Relaxed structures from a DFT study of these cases, among others:
- the reaction ZrH2* + F* + H2(g) → ZrH3* + HF(g) at a top Zr atom (originally bonded to 6 F) on β-ZrF4(100)
- the reaction ZrH3* + F* → Zr vacancy + ZrH3F(g) at a top Zr atom (originally bonded to 6 F) on β-ZrF4(100)
- the reaction Zr* + 4 F* → Zr vacancy + ZrF4(g) at a top Zr atom (originally bonded to 6 F) on β-ZrF4(100)
- the reaction Zr* + 4 F* + 3 H2(g) → Zr vacancy + ZrH3F(g) + 3 HF(g) at a top Zr atom (originally bonded to 6 F) on β-ZrF4(100)
- the etch reaction ZrF4(s) + 3 H2(g) → ZrH3F(g) + 3 HF(g) of bulk ZrF4 (C2/c)
- the reaction ZrH2* + F* + SiH4(g) → ZrH3* + SiH3F(g) at a top Zr atom (originally bonded to 6 F) on β-ZrF4(100)
- the reaction Zr* + 4 F* + 3 SiH4(g) → Zr vacancy + ZrH3F(g) + 3 SiH3F(g) at a top Zr atom (originally bonded to 6 F) on β-ZrF4(100)
- a top Zr atom (originally bonded to 6 F) carrying 2 H (the surface has 2 F fewer) on β-ZrF4(100)

They can include metastable forms and reference structures, such as a clean host or a free molecule. Learned potentials proposed many of the starting structures, and made any amorphous part.

A slab (125 F, 3 H and 32 Zr atoms), relaxed in r2SCAN+rVV10 with the first 54 atoms held:
160
Lattice="12.5928 0 0 3.1541 12.1914 0 0 0 32.5" pbc="T T F"
F 8.293 0.229 6.013
F 3.203 1.425 6
F 3.574 6.325 6.014
F 11.076 7.521 6
F 10.513 4.226 6.604
F 6.764 6.041 6.618
F 5.794 10.322 6.604
F 14.638 12.137 6.618
F 1.495 4.386 6.896
F 9.369 10.482 6.896
F 5.878 0.895 7.079
F 13.751 6.991 7.079
F 4.005 3.724 7.285
F 11.879 9.819 7.285
Zr 4.113 1.719 7.613
Zr 2.83 5.574 7.57
Zr 11.987 7.815 7.613
Zr 10.704 11.67 7.57
F 10.845 2.102 8.087
F 6.126 8.197 8.088
F 8.74 5.354 8.188
F 4.021 11.45 8.188
F 11.486 5.972 8.32
F 6.767 12.068 8.32
F 4.787 5.819 8.4
F 12.66 11.915 8.4
Zr 11.532 0.152 8.48
Zr 10.416 4.125 8.471
Zr 6.812 6.248 8.48
Zr 5.697 10.221 8.471
F 7.436 0.999 9.049
F 2.662 2.151 9
F 2.717 7.094 9.049
F 10.536 8.247 9.001
F 0.376 1.393 9.327
F 5.309 2.244 9.284
F 8.855 3.015 9.265
F 12.305 3.808 9.312
F 6.688 4.335 9.289
F 8.249 7.488 9.327
F 13.182 8.34 9.285
F 4.135 9.111 9.265
F 7.586 9.904 9.312
F 14.561 10.431 9.289
F 2.225 4.56 9.396
F 10.1 10.656 9.396
F 10.72 0.757 10.428
Zr 7.088 2.545 10.386
Zr 1.327 2.974 10.4
F 10.132 5.055 10.414
F 6.001 6.853 10.428
Zr 2.369 8.641 10.386
Zr 9.201 9.069 10.4
F 5.413 11.15 10.414
F 6.162 0.932 11.399
F 12.222 2.458 11.438
F 3.134 3.306 11.418
F 14.117 7.054 11.44
F 1.796 1.195 11.498
F 8.626 1.642 11.515
F 8.017 4.064 11.473
F 9.735 7.292 11.455
F 3.934 7.749 11.495
F 10.95 9.487 11.503
F 13.493 9.622 11.521
F 3.313 10.165 11.457
F 8.678 10.732 11.548
F 5.63 3.432 11.589
F 13.377 4.595 11.604
F 7.582 8.538 11.577
F 10.259 3.497 12.339
Zr 9.393 5.401 12.34
F 12.203 0.097 12.425
Zr 10.627 1.483 12.363
F 7.512 6.195 12.378
Zr 5.891 7.543 12.372
F 5.59 9.567 12.375
Zr 4.664 11.476 12.36
F 5.127 5.66 12.765
F 11.382 5.653 12.815
F 6.673 11.776 12.805
F 12.956 11.807 12.814
F 2.732 5.239 12.967
F 12.479 7.891 13.021
Zr 4.226 3.802 13.147
Zr 8.695 12.091 13.138
F 4.572 1.774 13.243
Zr 13.398 5.998 13.183
Zr 12.196 9.907 13.165
F 10.566 11.28 13.244
F 6.963 1.404 13.74
F 11.953 2.151 13.849
F 2.502 2.861 13.871
F 9.377 6.748 13.998
F 4.559 7.834 13.976
F 10.546 8.907 14.025
F 14.148 9.653 14.006
F 8.338 10.113 14.008
F 3.943 10.358 13.999
F 1.477 0.544 14.065
F 9.423 1.867 14.068
F 6.151 3.69 14.113
F 8.673 4.321 14.074
F 2.155 7.261 14.115
F 7.075 7.931 14.117
F 13.231 4.322 14.299
Zr 7.77 2.72 15.043
F 5.155 0.148 15.122
F 3.994 4.574 15.088
F 12.546 6.579 15.079
Zr 8.861 8.443 15.13
Zr 3.136 8.796 15.138
F 12.129 10.524 15.139
Zr 0.958 2.217 15.235
H 12.202 0.863 15.695
F 8.131 0.787 15.933
F 2.919 1.468 15.909
F 4.912 9.198 16.131
F 11.975 3.237 16.233
F 9.783 10.08 16.209
F 6.151 2.218 16.254
F 7.313 4.355 16.343
F 8.185 6.782 16.3
F 3.493 7.023 16.26
F 10.469 7.7 16.321
F 14.008 8.441 16.344
F 2.784 10.477 16.33
F 9.278 2.924 16.547
F 1.85 3.697 16.504
F 7.484 9.142 16.508
Zr 4.561 1.107 17.05
Zr 3.266 5.081 17.047
Zr 12.39 7.362 17.025
Zr 11.285 11.263 17.033
H 0.901 1.416 17.114
F 11.373 5.488 17.086
F 6.759 11.465 17.057
F 13.331 11.789 17.061
F 5.318 5.681 17.189
F 13.995 6.018 17.252
F 4.187 3.213 17.367
F 11.98 9.355 17.506
Zr 15.354 12.135 17.533
F 9.418 12.185 17.529
Zr 10.755 3.715 17.773
Zr 7.21 5.742 17.831
Zr 5.997 9.667 17.947
F 11.179 1.76 18.121
F 4.512 11.243 18.103
F 9.107 4.931 18.236
F 6.869 7.626 18.422
F 4.524 8.711 18.693
F 4.173 1.104 18.887
F 3.335 5.23 18.915
F 12.229 7.141 18.89
F 11.475 11.562 18.881
H 14.816 11.858 19.274
F 6.771 4.85 19.43
F 11.425 4.001 19.501
F 7.002 10.159 19.462

A slab (125 F, 3 H and 32 Zr atoms), relaxed in r2SCAN+rVV10 with the first 54 atoms held:
160
Lattice="12.5928 0 0 3.1541 12.1914 0 0 0 32.5" pbc="T T F"
F 8.293 0.229 6.013
F 3.203 1.425 6
F 3.574 6.325 6.014
F 11.076 7.521 6
F 10.513 4.226 6.604
F 6.764 6.041 6.618
F 5.794 10.322 6.604
F 14.638 12.137 6.618
F 1.495 4.386 6.896
F 9.369 10.482 6.896
F 5.878 0.895 7.079
F 13.751 6.991 7.079
F 4.005 3.724 7.285
F 11.879 9.819 7.285
Zr 4.113 1.719 7.613
Zr 2.83 5.574 7.57
Zr 11.987 7.815 7.613
Zr 10.704 11.67 7.57
F 10.845 2.102 8.087
F 6.126 8.197 8.088
F 8.74 5.354 8.188
F 4.021 11.45 8.188
F 11.486 5.972 8.32
F 6.767 12.068 8.32
F 4.787 5.819 8.4
F 12.66 11.915 8.4
Zr 11.532 0.152 8.48
Zr 10.416 4.125 8.471
Zr 6.812 6.248 8.48
Zr 5.697 10.221 8.471
F 7.436 0.999 9.049
F 2.662 2.151 9
F 2.717 7.094 9.049
F 10.536 8.247 9.001
F 0.376 1.393 9.327
F 5.309 2.244 9.284
F 8.855 3.015 9.265
F 12.305 3.808 9.312
F 6.688 4.335 9.289
F 8.249 7.488 9.327
F 13.182 8.34 9.285
F 4.135 9.111 9.265
F 7.586 9.904 9.312
F 14.561 10.431 9.289
F 2.225 4.56 9.396
F 10.1 10.656 9.396
F 10.72 0.757 10.428
Zr 7.088 2.545 10.386
Zr 1.327 2.974 10.4
F 10.132 5.055 10.414
F 6.001 6.853 10.428
Zr 2.369 8.641 10.386
Zr 9.201 9.069 10.4
F 5.413 11.15 10.414
F 6.219 0.957 11.448
F 9.701 7.279 11.441
F 3.314 10.145 11.446
F 1.835 1.202 11.468
F 8.642 1.645 11.505
F 3.106 3.35 11.469
F 5.618 3.491 11.526
F 8.028 4.052 11.466
F 13.404 4.669 11.511
F 14.096 7.062 11.454
F 3.928 7.741 11.483
F 10.945 9.414 11.529
F 8.657 10.746 11.526
F 12.282 2.47 11.567
F 7.565 8.556 11.568
F 13.491 9.573 11.574
F 12.214 0.093 12.325
Zr 9.382 5.39 12.346
Zr 4.658 11.48 12.338
Zr 10.61 1.459 12.369
F 10.289 3.48 12.396
F 7.498 6.197 12.368
Zr 5.885 7.57 12.377
F 5.583 9.594 12.39
F 5.11 5.695 12.761
F 11.385 5.678 12.777
F 6.665 11.787 12.779
F 12.961 11.783 12.771
Zr 4.317 3.825 13.141
F 2.713 5.202 13.12
F 12.459 7.871 13.147
F 10.551 11.235 13.122
F 4.651 1.789 13.167
Zr 13.405 5.995 13.157
Zr 12.164 9.909 13.204
Zr 8.677 12.063 13.155
F 2.685 2.829 13.949
F 13.114 4.065 13.935
F 1.49 0.605 13.998
F 6.946 1.203 13.973
F 9.323 1.796 14.019
F 6.263 3.627 14.006
F 8.626 4.335 14.033
F 9.388 6.775 13.96
F 2.148 7.355 14.028
F 4.545 7.917 13.965
F 8.396 10.085 14.023
F 3.848 10.419 13.973
F 11.836 1.806 14.067
F 7.074 7.944 14.099
F 14.036 9.73 14.105
F 10.605 8.924 14.197
F 4.885 0.129 15.084
Zr 1.03 2.341 15.064
Zr 7.788 2.698 15.097
F 4.216 4.58 15.083
F 12.703 6.253 15.141
F 12.019 10.805 15.137
Zr 8.838 8.377 15.179
Zr 3.072 8.858 15.157
F 2.683 1.491 16.127
F 6.021 2.179 16.124
F 9.541 3.269 16.128
F 12.169 3.275 16.146
F 4.815 9.325 16.108
F 1.945 3.908 16.193
F 8.089 6.721 16.217
F 3.546 7.044 16.186
H 0.443 0.988 16.346
F 8.263 0.979 16.314
F 10.47 7.404 16.325
F 13.985 8.317 16.316
F 9.701 9.939 16.323
F 15.186 10.57 16.344
F 7.311 4.179 16.505
F 7.376 9.105 16.478
H 10.851 1.455 16.897
Zr 4.488 1.118 17.037
Zr 3.393 5.142 17.031
Zr 12.395 7.178 17.09
Zr 11.178 11.189 17.096
F 6.733 11.466 17.12
F 5.429 5.707 17.191
F 11.934 9.229 17.24
F 4.137 3.208 17.347
F 14.131 6.04 17.41
F 9.359 12.177 17.399
F 11.638 5.221 17.587
F 13.179 11.57 17.615
Zr 11.973 0.01 17.691
Zr 10.79 3.275 17.72
Zr 7.339 5.699 17.919
Zr 5.914 9.672 17.942
F 4.408 11.253 18.029
F 9.214 4.954 18.166
F 12.271 2.103 18.533
F 6.964 7.602 18.451
F 4.474 8.613 18.605
F 4.292 1.128 18.901
F 9.614 2.422 18.94
F 3.486 5.214 18.903
F 12.333 7.326 18.961
F 11.026 11.009 18.956
F 6.798 4.859 19.509
F 6.809 10.163 19.521
H 15.064 11.984 19.497

A slab (125 F, 3 H and 32 Zr atoms), relaxed in r2SCAN+rVV10 with the first 54 atoms held:
160
Lattice="12.5928 0 0 3.1541 12.1914 0 0 0 32.5" pbc="T T F"
F 8.293 0.229 6.013
F 3.203 1.425 6
F 3.574 6.325 6.014
F 11.076 7.521 6
F 10.513 4.226 6.604
F 6.764 6.041 6.618
F 5.794 10.322 6.604
F 14.638 12.137 6.618
F 1.495 4.386 6.896
F 9.369 10.482 6.896
F 5.878 0.895 7.079
F 13.751 6.991 7.079
F 4.005 3.724 7.285
F 11.879 9.819 7.285
Zr 4.113 1.719 7.613
Zr 2.83 5.574 7.57
Zr 11.987 7.815 7.613
Zr 10.704 11.67 7.57
F 10.845 2.102 8.087
F 6.126 8.197 8.088
F 8.74 5.354 8.188
F 4.021 11.45 8.188
F 11.486 5.972 8.32
F 6.767 12.068 8.32
F 4.787 5.819 8.4
F 12.66 11.915 8.4
Zr 11.532 0.152 8.48
Zr 10.416 4.125 8.471
Zr 6.812 6.248 8.48
Zr 5.697 10.221 8.471
F 7.436 0.999 9.049
F 2.662 2.151 9
F 2.717 7.094 9.049
F 10.536 8.247 9.001
F 0.376 1.393 9.327
F 5.309 2.244 9.284
F 8.855 3.015 9.265
F 12.305 3.808 9.312
F 6.688 4.335 9.289
F 8.249 7.488 9.327
F 13.182 8.34 9.285
F 4.135 9.111 9.265
F 7.586 9.904 9.312
F 14.561 10.431 9.289
F 2.225 4.56 9.396
F 10.1 10.656 9.396
F 10.72 0.757 10.428
Zr 7.088 2.545 10.386
Zr 1.327 2.974 10.4
F 10.132 5.055 10.414
F 6.001 6.853 10.428
Zr 2.369 8.641 10.386
Zr 9.201 9.069 10.4
F 5.413 11.15 10.414
F 6.185 0.944 11.424
F 1.824 1.183 11.447
F 14.049 7.069 11.427
F 10.998 9.473 11.445
F 8.626 1.643 11.502
F 12.267 2.463 11.504
F 3.074 3.324 11.522
F 8.024 4.053 11.467
F 13.385 4.653 11.524
F 9.728 7.302 11.457
F 3.921 7.719 11.514
F 13.495 9.591 11.538
F 3.319 10.119 11.504
F 5.615 3.458 11.579
F 7.567 8.549 11.569
F 8.704 10.727 11.56
F 10.288 3.501 12.349
Zr 9.389 5.394 12.331
F 7.505 6.191 12.337
F 12.22 0.073 12.366
Zr 10.628 1.477 12.359
Zr 5.883 7.548 12.369
F 5.582 9.572 12.387
Zr 4.675 11.491 12.361
F 5.116 5.688 12.811
F 11.383 5.697 12.801
F 6.691 11.776 12.763
F 12.968 11.804 12.788
F 2.724 5.216 13.095
Zr 12.178 9.92 13.137
F 4.588 1.771 13.192
Zr 4.265 3.804 13.205
Zr 13.404 5.963 13.165
F 12.465 7.904 13.221
F 10.583 11.314 13.169
Zr 8.694 12.105 13.155
F 10.421 8.977 13.844
F 6.924 1.336 13.882
F 11.86 1.953 13.934
F 2.193 7.424 13.856
F 1.549 0.631 13.965
F 9.355 1.842 14.004
F 13.186 4.106 14.03
F 8.659 4.33 14.03
F 9.355 6.734 13.984
F 14.143 9.794 14.001
F 8.313 10.188 14.023
F 2.68 2.842 14.146
F 6.195 3.662 14.088
F 4.626 7.921 14.062
F 7.113 7.915 14.074
F 4.024 10.395 14.12
Zr 7.823 2.735 15.075
F 4.131 4.604 15.133
F 12.857 6.293 15.137
Zr 8.884 8.463 15.056
Zr 3.037 8.812 15.078
F 12.038 10.523 15.126
F 5.031 0.194 15.173
Zr 0.931 2.237 15.27
H 12.51 0.629 15.634
F 8.238 0.816 16.042
F 10.646 7.691 15.994
F 11.948 3.266 16.103
F 3.317 6.913 16.057
F 2.807 1.273 16.194
F 13.923 8.37 16.221
F 7.288 9.266 16.228
F 6.196 2.278 16.305
F 7.314 4.451 16.322
F 9.711 10.006 16.284
F 15.241 10.438 16.339
F 9.362 3.081 16.355
F 1.848 3.786 16.438
F 8.292 6.994 16.417
F 4.618 8.902 16.589
Zr 3.274 5.112 17.048
Zr 12.365 7.237 17.044
Zr 4.623 1.198 17.096
F 11.295 5.487 17.093
F 5.323 5.788 17.142
Zr 11.261 11.213 17.068
H 0.718 1.603 17.195
F 4.173 3.236 17.338
F 13.281 11.721 17.285
F 11.96 9.278 17.434
Zr 12.14 0.017 17.488
F 6.341 0.062 17.502
F 14.032 6.06 17.489
F 7.166 11.379 17.539
H 11.169 1.664 17.58
F 4.652 11.293 17.577
Zr 7.245 5.822 17.807
Zr 6.009 9.774 17.761
Zr 10.78 3.58 17.888
F 9.094 5.109 18.201
F 6.702 7.799 18.262
F 3.495 5.302 18.905
F 12.089 7.187 18.91
F 11.319 11.271 18.946
F 4.392 1.266 18.959
F 12.326 3.75 18.961
F 9.645 2.751 19.168
F 15.443 12.189 19.371
F 6.724 5.204 19.497
F 5.812 9.809 19.624

A molecule (1 F, 3 H and 1 Zr atoms), relaxed in r2SCAN+rVV10:
5
pbc="F F F"
Zr -0.024 -0.024 -0.02
H -1.518 -0.341 1.025
H 0.899 -1.59 -0.367
H -0.474 0.852 -1.588
F 1.117 1.102 0.95
